Relaxed structures: F-43m ZnSe(110) on P-3m1 CaMg2Sb2(0001)

4 cells of ZnSe(110) on 5 of CaMg2Sb2(0001), with [1-10] along [1-100]; the film is strained by +3.0% and +0.9% in the plane and −1.4% along its normal. The learned potential PET-MAD placed the film on the substrate, for up to three pairs of terminations. DFT then relaxed up to 6 Å on each side of the interface, with the rest of the substrate held and the rest of the film rigid, and the same atoms of each slab alone.

The interface (15 Ca, 30 Mg, 30 Sb, 40 Se and 40 Zn atoms), relaxed in r2SCAN+rVV10:
155
Lattice="0 8.0572 0 -11.6295 -4.0286 0 0 0 53.76" pbc="T T F"
Mg -9.306 -2.681 6.738
Mg -6.981 1.347 6.738
Mg -2.329 1.347 6.738
Mg -4.655 5.376 6.738
Mg -0.003 5.376 6.738
Sb -6.979 -1.34 7.332
Sb -9.305 2.689 7.332
Sb -4.653 2.689 7.332
Sb -0.001 2.689 7.332
Sb -2.327 6.717 7.332
Ca -11.626 -4.027 9.289
Ca -9.3 0.002 9.289
Ca -4.648 0.002 9.289
Ca -6.974 4.031 9.289
Ca -2.322 4.031 9.289
Sb -9.304 -2.686 11.115
Sb -6.978 1.343 11.115
Sb -2.326 1.343 11.115
Sb -4.652 5.371 11.115
Sb 0 5.371 11.115
Mg -6.978 -1.343 12.043
Mg -9.304 2.686 12.043
Mg -4.652 2.686 12.043
Mg 0 2.686 12.043
Mg -2.326 6.714 12.043
Mg -9.304 -2.686 14.021
Mg -6.978 1.343 14.021
Mg -2.326 1.343 14.021
Mg -4.652 5.371 14.021
Mg 0 5.371 14.021
Sb -6.978 -1.343 14.948
Sb -9.304 2.686 14.948
Sb -4.652 2.686 14.948
Sb 0 2.686 14.948
Sb -2.326 6.714 14.948
Ca -9.304 0 16.801
Ca -4.652 0 16.801
Ca 0 0 16.801
Ca -6.978 4.029 16.801
Ca -2.326 4.029 16.801
Sb -9.304 -2.686 18.653
Sb -6.978 1.343 18.653
Sb -2.326 1.343 18.653
Sb -4.652 5.371 18.653
Sb 0 5.371 18.653
Mg -6.978 -1.343 19.581
Mg -9.304 2.686 19.581
Mg -4.652 2.686 19.581
Mg 0 2.686 19.581
Mg -2.326 6.714 19.581
Mg -9.304 -2.686 21.559
Mg -6.978 1.343 21.559
Mg -2.326 1.343 21.559
Mg -4.652 5.371 21.559
Mg 0 5.371 21.559
Sb -6.979 -1.326 22.461
Sb -9.324 2.669 22.496
Sb -4.647 2.661 22.492
Sb 0 2.686 22.5
Sb -2.313 6.729 22.473
Ca -9.285 0.003 24.323
Ca -4.638 0 24.28
Ca -7.022 3.995 24.258
Ca -2.308 4.025 24.284
Ca -0.029 0.033 24.381
Sb -4.688 5.335 25.767
Sb -9.185 -2.682 26.017
Sb -0.301 5.454 26.261
Sb -7.095 1.388 26.439
Sb -2.178 1.314 26.622
Mg -6.869 -1.395 26.848
Mg -11.336 -1.233 26.907
Mg -4.572 2.833 26.963
Mg -9.551 2.831 27.126
Mg -2.812 6.688 27.227
Zn -0.448 5.253 29.037
Zn -6.579 1.153 29.071
Zn -0.927 1.154 29.092
Se -5.004 -0.86 29.186
Se -10.854 3.31 29.337
Se -11.02 -0.921 29.421
Se -5.08 3.104 29.443
Zn -6.139 5.185 29.779
Se -7.993 1.138 31.118
Se -2.131 5.22 31.05
Zn -9.425 -0.849 31.239
Se -2.195 1.109 31.203
Zn -3.615 -0.883 31.252
Zn -9.414 3.156 31.25
Zn -3.479 3.18 31.274
Se -8.002 5.195 31.258
Zn -0.68 1.141 33.143
Zn -6.525 1.163 33.117
Zn -0.727 5.185 33.096
Se -10.911 -0.856 33.188
Se -5.096 -0.858 33.184
Se -10.896 3.152 33.192
Se -5.063 3.166 33.175
Zn -6.484 5.174 33.203
Zn -9.412 -0.863 35.124
Zn -3.597 -0.863 35.124
Se -7.978 1.151 35.123
Se -2.164 1.151 35.123
Zn -9.412 3.165 35.124
Zn -3.597 3.165 35.124
Se -7.978 5.179 35.123
Se -2.164 5.179 35.123
Se -10.886 -0.864 37.091
Se -5.071 -0.864 37.091
Zn -6.505 1.151 37.091
Zn -0.69 1.151 37.091
Se -10.886 3.165 37.091
Se -5.071 3.165 37.091
Zn -6.505 5.18 37.091
Zn -0.69 5.18 37.091
Zn -9.412 -0.863 39.058
Zn -3.597 -0.863 39.058
Se -7.978 1.151 39.058
Se -2.164 1.151 39.058
Zn -9.412 3.165 39.058
Zn -3.597 3.165 39.058
Se -7.978 5.179 39.058
Se -2.164 5.179 39.058
Se -10.886 -0.864 41.025
Se -5.071 -0.864 41.025
Zn -6.505 1.151 41.025
Zn -0.69 1.151 41.025
Se -10.886 3.165 41.025
Se -5.071 3.165 41.025
Zn -6.505 5.18 41.025
Zn -0.69 5.18 41.025
Zn -9.403 -0.857 42.968
Zn -3.588 -0.857 42.968
Se -7.964 1.156 43.003
Se -2.149 1.156 43.003
Zn -9.403 3.171 42.968
Zn -3.588 3.171 42.968
Se -7.964 5.185 43.003
Se -2.149 5.185 43.003
Se -10.89 -0.855 44.945
Se -5.075 -0.855 44.945
Se -10.89 3.174 44.945
Se -5.075 3.174 44.945
Zn -6.51 1.161 45.026
Zn -0.695 1.161 45.026
Zn -6.51 5.189 45.026
Zn -0.695 5.189 45.026
Zn -8.997 -0.853 46.422
Zn -3.182 -0.853 46.422
Zn -8.997 3.175 46.422
Zn -3.182 3.175 46.422
Se -7.874 1.161 47.041
Se -2.059 1.161 47.041
Se -7.874 5.189 47.041
Se -2.059 5.189 47.041

The strained slab of F-43m ZnSe(110) alone (40 Se and 40 Zn atoms), relaxed in r2SCAN+rVV10:
80
Lattice="0 8.0572 0 -11.6295 -4.0286 0 0 0 32" pbc="T T F"
Se -10.778 -0.859 7.035
Se -4.964 -0.86 7.034
Se -10.778 3.169 7.034
Se -4.962 3.17 7.033
Zn -6.084 1.156 7.652
Zn -0.269 1.156 7.653
Zn -6.085 5.183 7.653
Zn -0.27 5.184 7.654
Zn -3.598 -0.86 9.049
Zn -9.412 3.169 9.049
Zn -3.598 3.169 9.049
Zn -9.412 -0.86 9.05
Se -7.978 1.153 9.13
Se -2.163 1.153 9.131
Se -7.979 5.182 9.132
Se -2.164 5.182 9.131
Se -10.867 -0.864 11.072
Se -5.051 -0.864 11.072
Zn -6.491 1.151 11.107
Zn -0.675 1.151 11.107
Se -10.866 3.165 11.072
Se -5.051 3.164 11.072
Zn -6.491 5.179 11.107
Zn -0.676 5.18 11.107
Zn -9.409 -0.869 13.05
Zn -3.595 -0.869 13.05
Se -7.976 1.145 13.05
Se -2.161 1.145 13.05
Zn -9.409 3.159 13.05
Zn -3.595 3.159 13.05
Se -7.976 5.173 13.05
Se -2.161 5.173 13.05
Se -10.883 -0.869 15.017
Se -5.068 -0.869 15.017
Zn -6.502 1.145 15.017
Zn -0.687 1.145 15.017
Se -10.883 3.159 15.017
Se -5.068 3.159 15.017
Zn -6.502 5.174 15.017
Zn -0.687 5.174 15.017
Zn -9.409 -0.869 16.984
Zn -3.595 -0.869 16.984
Se -7.976 1.145 16.984
Se -2.161 1.145 16.984
Zn -9.409 3.159 16.984
Zn -3.595 3.159 16.984
Se -7.976 5.173 16.984
Se -2.161 5.173 16.984
Se -10.883 -0.869 18.951
Se -5.068 -0.869 18.951
Zn -6.502 1.145 18.951
Zn -0.687 1.145 18.951
Se -10.883 3.159 18.951
Se -5.068 3.159 18.951
Zn -6.502 5.174 18.951
Zn -0.687 5.174 18.951
Zn -9.4 -0.863 20.894
Zn -3.585 -0.863 20.894
Se -7.961 1.15 20.929
Se -2.147 1.15 20.929
Zn -9.4 3.165 20.894
Zn -3.585 3.165 20.894
Se -7.961 5.179 20.929
Se -2.147 5.179 20.929
Se -10.887 -0.86 22.871
Se -5.072 -0.861 22.871
Se -10.887 3.168 22.871
Se -5.072 3.168 22.871
Zn -6.507 1.155 22.952
Zn -0.692 1.155 22.952
Zn -6.507 5.183 22.952
Zn -0.692 5.183 22.952
Zn -8.995 -0.859 24.349
Zn -3.18 -0.859 24.349
Zn -8.995 3.169 24.349
Zn -3.18 3.169 24.349
Se -7.872 1.155 24.967
Se -2.057 1.155 24.967
Se -7.872 5.183 24.967
Se -2.057 5.183 24.967
